Relaxed structures from a DFT study of HfI4 adsorbed on bare TiN(100)

They can include metastable forms and reference structures, such as a clean host or a free molecule. Learned potentials proposed many of the starting structures, and made any amorphous part.

A slab (HfI4N52Ti52), relaxed in r2SCAN+rVV10 with the first 52 atoms held:
109
Lattice="10.77 0 0 0 10.77 0 0 0 27" pbc="T T F"
N 0 0 5
Ti 2.071 0.414 5
N 4.142 0.828 5
Ti 6.213 1.243 5
N 8.285 1.657 5
Ti 10.356 2.071 5
N 1.657 2.485 5
Ti 3.728 2.9 5
N 5.799 3.314 5
Ti 7.87 3.728 5
N 9.941 4.142 5
Ti 1.243 4.557 5
N 3.314 4.971 5
Ti 5.385 5.385 5
N 7.456 5.799 5
Ti 9.527 6.213 5
N 0.828 6.628 5
Ti 2.9 7.042 5
N 4.971 7.456 5
Ti 7.042 7.87 5
N 9.113 8.285 5
Ti 0.414 8.699 5
N 2.485 9.113 5
Ti 4.557 9.527 5
N 6.628 9.941 5
Ti 8.699 10.356 5
Ti 0 0 7.112
N 2.071 0.414 7.112
Ti 4.142 0.828 7.112
N 6.213 1.243 7.112
Ti 8.285 1.657 7.112
N 10.356 2.071 7.112
Ti 1.657 2.485 7.112
N 3.728 2.9 7.112
Ti 5.799 3.314 7.112
N 7.87 3.728 7.112
Ti 9.941 4.142 7.112
N 1.243 4.557 7.112
Ti 3.314 4.971 7.112
N 5.385 5.385 7.112
Ti 7.456 5.799 7.112
N 9.527 6.213 7.112
Ti 0.828 6.628 7.112
N 2.9 7.042 7.112
Ti 4.971 7.456 7.112
N 7.042 7.87 7.112
Ti 9.113 8.285 7.112
N 0.414 8.699 7.112
Ti 2.485 9.113 7.112
N 4.557 9.527 7.112
Ti 6.628 9.941 7.112
N 8.699 10.356 7.112
Ti 2.056 0.383 9.228
N 4.14 0.826 9.236
Ti 6.22 1.25 9.213
N 8.287 1.654 9.236
Ti 10.357 2.049 9.219
N 1.658 2.484 9.234
Ti 3.736 2.893 9.213
N 5.799 3.314 9.231
Ti 7.863 3.734 9.213
N 9.941 4.144 9.234
Ti 1.242 4.579 9.219
N 3.312 4.974 9.236
Ti 5.379 5.378 9.213
N 7.459 5.802 9.236
Ti 9.542 6.245 9.228
Ti 2.868 7.057 9.228
N 4.97 7.455 9.234
Ti 7.064 7.872 9.219
Ti 4.535 9.526 9.219
N 6.629 9.943 9.234
Ti 8.73 10.341 9.228
N 0.823 6.64 9.262
N 9.126 8.291 9.262
N 2.473 9.107 9.262
N 0.006 10.758 9.262
Ti 0.414 8.699 9.452
Ti 4.146 0.848 11.226
Ti 8.266 1.661 11.226
Ti 1.672 2.503 11.22
Ti 5.799 3.314 11.228
Ti 9.927 4.125 11.22
Ti 3.333 4.967 11.226
Ti 7.453 5.78 11.226
Ti 4.988 7.441 11.22
Ti 6.611 9.956 11.22
Ti 10.759 0.099 11.342
N 2.091 0.438 11.335
N 10.346 2.11 11.312
N 1.253 4.518 11.312
N 9.508 6.19 11.336
Ti 0.84 6.529 11.342
N 2.924 7.022 11.335
N 7.003 7.86 11.313
Ti 9.015 8.273 11.343
Ti 2.585 9.125 11.342
N 4.596 9.538 11.312
N 8.675 10.376 11.336
N 6.212 1.249 11.371
N 3.735 2.902 11.371
N 7.864 3.726 11.371
N 5.387 5.378 11.371
N 0.415 8.699 11.575
Hf 0.417 8.699 13.624
I 10.677 0.638 14.268
I 0.93 5.991 14.268
I 8.479 8.187 14.269
I 3.126 9.211 14.268

A slab (HfI4N52Ti52), relaxed in r2SCAN+rVV10 with the first 52 atoms held:
109
Lattice="10.77 0 0 0 10.77 0 0 0 27" pbc="T T F"
N 0 0 5
Ti 2.071 0.414 5
N 4.142 0.828 5
Ti 6.213 1.243 5
N 8.285 1.657 5
Ti 10.356 2.071 5
N 1.657 2.485 5
Ti 3.728 2.9 5
N 5.799 3.314 5
Ti 7.87 3.728 5
N 9.941 4.142 5
Ti 1.243 4.557 5
N 3.314 4.971 5
Ti 5.385 5.385 5
N 7.456 5.799 5
Ti 9.527 6.213 5
N 0.828 6.628 5
Ti 2.9 7.042 5
N 4.971 7.456 5
Ti 7.042 7.87 5
N 9.113 8.285 5
Ti 0.414 8.699 5
N 2.485 9.113 5
Ti 4.557 9.527 5
N 6.628 9.941 5
Ti 8.699 10.356 5
Ti 0 0 7.112
N 2.071 0.414 7.112
Ti 4.142 0.828 7.112
N 6.213 1.243 7.112
Ti 8.285 1.657 7.112
N 10.356 2.071 7.112
Ti 1.657 2.485 7.112
N 3.728 2.9 7.112
Ti 5.799 3.314 7.112
N 7.87 3.728 7.112
Ti 9.941 4.142 7.112
N 1.243 4.557 7.112
Ti 3.314 4.971 7.112
N 5.385 5.385 7.112
Ti 7.456 5.799 7.112
N 9.527 6.213 7.112
Ti 0.828 6.628 7.112
N 2.9 7.042 7.112
Ti 4.971 7.456 7.112
N 7.042 7.87 7.112
Ti 9.113 8.285 7.112
N 0.414 8.699 7.112
Ti 2.485 9.113 7.112
N 4.557 9.527 7.112
Ti 6.628 9.941 7.112
N 8.699 10.356 7.112
N 0.003 0.002 9.236
Ti 2.086 0.446 9.228
Ti 6.182 1.258 9.228
N 8.283 1.656 9.234
Ti 10.378 2.072 9.219
Ti 7.848 3.727 9.219
N 9.943 4.143 9.234
Ti 1.274 4.541 9.228
Ti 5.37 5.354 9.228
N 7.453 5.797 9.236
Ti 9.534 6.221 9.213
N 0.831 6.625 9.236
Ti 2.901 7.02 9.219
N 4.972 7.455 9.234
Ti 7.049 7.864 9.213
N 9.113 8.285 9.231
Ti 0.407 8.705 9.213
N 2.484 9.114 9.234
Ti 4.555 9.549 9.219
N 6.625 9.944 9.236
Ti 8.692 10.348 9.213
N 4.136 0.841 9.262
N 1.669 2.491 9.262
N 5.787 3.308 9.262
N 3.32 4.958 9.262
Ti 3.728 2.9 9.452
Ti 8.302 1.642 11.22
Ti 9.924 4.157 11.22
Ti 7.46 5.819 11.226
Ti 0.809 6.631 11.226
Ti 4.986 7.474 11.22
Ti 9.113 8.285 11.228
Ti 2.47 9.096 11.22
Ti 6.647 9.938 11.226
Ti 10.767 10.751 11.226
N 2.051 0.39 11.335
Ti 4.154 0.729 11.342
N 6.237 1.223 11.335
N 10.317 2.061 11.313
Ti 1.558 2.474 11.342
Ti 5.898 3.325 11.342
N 7.909 3.738 11.313
N 1.219 4.576 11.335
Ti 3.302 5.07 11.342
N 5.404 5.409 11.335
N 2.889 7.081 11.313
N 4.567 9.488 11.313
N 9.525 6.22 11.371
N 7.048 7.872 11.371
N 0.407 8.697 11.371
N 8.701 10.349 11.371
N 3.728 2.9 11.576
Hf 3.728 2.9 13.624
I 4.244 0.192 14.268
I 1.02 2.384 14.269
I 6.436 3.415 14.268
I 3.213 5.608 14.268

A slab (HfI4N52Ti52), relaxed in rev-vdW-DF2 with the first 52 atoms held:
109
Lattice="10.7851 0 0 0 10.7851 0 0 0 27.0378" pbc="T T F"
N 0 0 5.007
Ti 2.074 0.415 5.007
N 4.148 0.829 5.007
Ti 6.222 1.245 5.007
N 8.297 1.659 5.007
Ti 10.37 2.074 5.007
N 1.659 2.489 5.007
Ti 3.733 2.904 5.007
N 5.807 3.319 5.007
Ti 7.881 3.733 5.007
N 9.955 4.148 5.007
Ti 1.245 4.563 5.007
N 3.319 4.978 5.007
Ti 5.393 5.393 5.007
N 7.466 5.807 5.007
Ti 9.54 6.222 5.007
N 0.829 6.637 5.007
Ti 2.904 7.052 5.007
N 4.978 7.466 5.007
Ti 7.052 7.881 5.007
N 9.126 8.297 5.007
Ti 0.415 8.711 5.007
N 2.489 9.126 5.007
Ti 4.563 9.54 5.007
N 6.637 9.955 5.007
Ti 8.711 10.37 5.007
Ti 0 0 7.122
N 2.074 0.415 7.122
Ti 4.148 0.829 7.122
N 6.222 1.245 7.122
Ti 8.297 1.659 7.122
N 10.37 2.074 7.122
Ti 1.659 2.489 7.122
N 3.733 2.904 7.122
Ti 5.807 3.319 7.122
N 7.881 3.733 7.122
Ti 9.955 4.148 7.122
N 1.245 4.563 7.122
Ti 3.319 4.978 7.122
N 5.393 5.393 7.122
Ti 7.466 5.807 7.122
N 9.54 6.222 7.122
Ti 0.829 6.637 7.122
N 2.904 7.052 7.122
Ti 4.978 7.466 7.122
N 7.052 7.881 7.122
Ti 9.126 8.297 7.122
N 0.415 8.711 7.122
Ti 2.489 9.126 7.122
N 4.563 9.54 7.122
Ti 6.637 9.955 7.122
N 8.711 10.37 7.122
Ti 2.059 0.384 9.241
N 4.146 0.828 9.249
Ti 6.227 1.251 9.222
N 8.299 1.656 9.249
Ti 10.373 2.053 9.228
N 1.66 2.488 9.246
Ti 3.74 2.899 9.222
N 5.807 3.319 9.246
Ti 7.875 3.739 9.222
N 9.954 4.149 9.246
Ti 1.243 4.585 9.228
N 3.316 4.98 9.249
Ti 5.387 5.386 9.222
N 7.47 5.809 9.249
Ti 9.556 6.254 9.241
Ti 2.872 7.067 9.241
N 4.976 7.465 9.246
Ti 7.073 7.883 9.229
Ti 4.541 9.539 9.228
N 6.638 9.956 9.246
Ti 8.742 10.356 9.241
N 0.824 6.649 9.271
N 9.138 8.302 9.271
N 2.477 9.12 9.271
N 0.006 10.773 9.271
Ti 0.415 8.711 9.45
Ti 4.151 0.848 11.24
Ti 8.278 1.663 11.24
Ti 1.674 2.505 11.233
Ti 5.807 3.319 11.242
Ti 9.94 4.132 11.233
Ti 3.337 4.975 11.24
Ti 7.463 5.788 11.24
Ti 4.994 7.451 11.234
Ti 6.621 9.97 11.233
N 10.36 2.112 11.331
N 1.254 4.525 11.331
N 7.013 7.872 11.331
N 4.601 9.551 11.331
Ti 10.773 0.098 11.352
N 2.094 0.438 11.354
N 6.22 1.251 11.385
N 3.739 2.905 11.386
N 7.875 3.732 11.386
N 5.394 5.385 11.386
N 9.521 6.199 11.354
Ti 0.842 6.538 11.352
N 2.927 7.032 11.354
Ti 9.028 8.284 11.352
Ti 2.587 9.138 11.352
N 8.688 10.389 11.354
N 0.415 8.711 11.581
Hf 0.415 8.711 13.637
I 10.68 0.638 14.279
I 0.936 5.999 14.278
I 8.488 8.19 14.279
I 3.127 9.232 14.279

A slab (HfI4N52Ti52), relaxed in vdW-DF2 with the first 52 atoms held:
109
Lattice="11.0371 0 0 0 11.0371 0 0 0 27.6696" pbc="T T F"
N 0 0 5.124
Ti 2.122 0.424 5.124
N 4.245 0.849 5.124
Ti 6.367 1.274 5.124
N 8.491 1.698 5.124
Ti 10.613 2.122 5.124
N 1.698 2.547 5.124
Ti 3.821 2.972 5.124
N 5.943 3.396 5.124
Ti 8.065 3.821 5.124
N 10.188 4.245 5.124
Ti 1.274 4.67 5.124
N 3.396 5.094 5.124
Ti 5.519 5.519 5.124
N 7.641 5.943 5.124
Ti 9.763 6.367 5.124
N 0.849 6.792 5.124
Ti 2.972 7.217 5.124
N 5.094 7.641 5.124
Ti 7.217 8.065 5.124
N 9.339 8.491 5.124
Ti 0.424 8.915 5.124
N 2.547 9.339 5.124
Ti 4.67 9.763 5.124
N 6.792 10.188 5.124
Ti 8.915 10.613 5.124
Ti 0 0 7.288
N 2.122 0.424 7.288
Ti 4.245 0.849 7.288
N 6.367 1.274 7.288
Ti 8.491 1.698 7.288
N 10.613 2.122 7.288
Ti 1.698 2.547 7.288
N 3.821 2.972 7.288
Ti 5.943 3.396 7.288
N 8.065 3.821 7.288
Ti 10.188 4.245 7.288
N 1.274 4.67 7.288
Ti 3.396 5.094 7.288
N 5.519 5.519 7.288
Ti 7.641 5.943 7.288
N 9.763 6.367 7.288
Ti 0.849 6.792 7.288
N 2.972 7.217 7.288
Ti 5.094 7.641 7.288
N 7.217 8.065 7.288
Ti 9.339 8.491 7.288
N 0.424 8.915 7.288
Ti 2.547 9.339 7.288
N 4.67 9.763 7.288
Ti 6.792 10.188 7.288
N 8.915 10.613 7.288
Ti 6.374 1.282 9.431
Ti 10.615 2.094 9.449
Ti 3.829 2.965 9.431
Ti 8.057 3.827 9.431
Ti 1.271 4.698 9.449
Ti 5.512 5.51 9.431
Ti 7.245 8.068 9.449
Ti 4.642 9.761 9.449
Ti 2.1 0.381 9.467
N 4.24 0.847 9.472
N 8.492 1.693 9.472
N 1.7 2.547 9.47
N 5.943 3.396 9.467
N 10.186 4.245 9.47
N 3.394 5.098 9.472
N 7.646 5.945 9.472
Ti 9.786 6.411 9.467
N 0.842 6.807 9.503
Ti 2.928 7.239 9.467
N 5.094 7.639 9.47
N 9.354 8.497 9.503
N 2.532 9.332 9.503
N 6.793 10.19 9.47
Ti 8.958 10.59 9.467
N 0.007 11.022 9.503
Ti 0.424 8.915 9.723
Ti 4.244 0.882 11.504
Ti 8.457 1.697 11.504
Ti 1.723 2.58 11.496
Ti 5.943 3.396 11.507
Ti 10.163 4.212 11.496
Ti 3.429 5.095 11.504
Ti 7.642 5.91 11.504
Ti 5.127 7.616 11.496
Ti 6.759 10.213 11.496
Ti 11.027 0.136 11.63
N 2.143 0.452 11.617
N 6.363 1.282 11.637
N 10.601 2.162 11.593
N 3.83 2.975 11.637
N 8.057 3.816 11.637
N 1.285 4.63 11.593
N 5.523 5.51 11.637
N 9.743 6.34 11.617
Ti 0.859 6.656 11.63
N 2.999 7.196 11.617
N 7.177 8.054 11.593
Ti 9.203 8.48 11.63
Ti 2.683 9.349 11.63
N 4.709 9.776 11.593
N 8.887 10.634 11.617
N 0.424 8.915 11.943
Hf 0.424 8.915 14.009
I 10.938 0.657 14.697
I 0.948 6.136 14.697
I 8.683 8.391 14.697
I 3.204 9.438 14.697
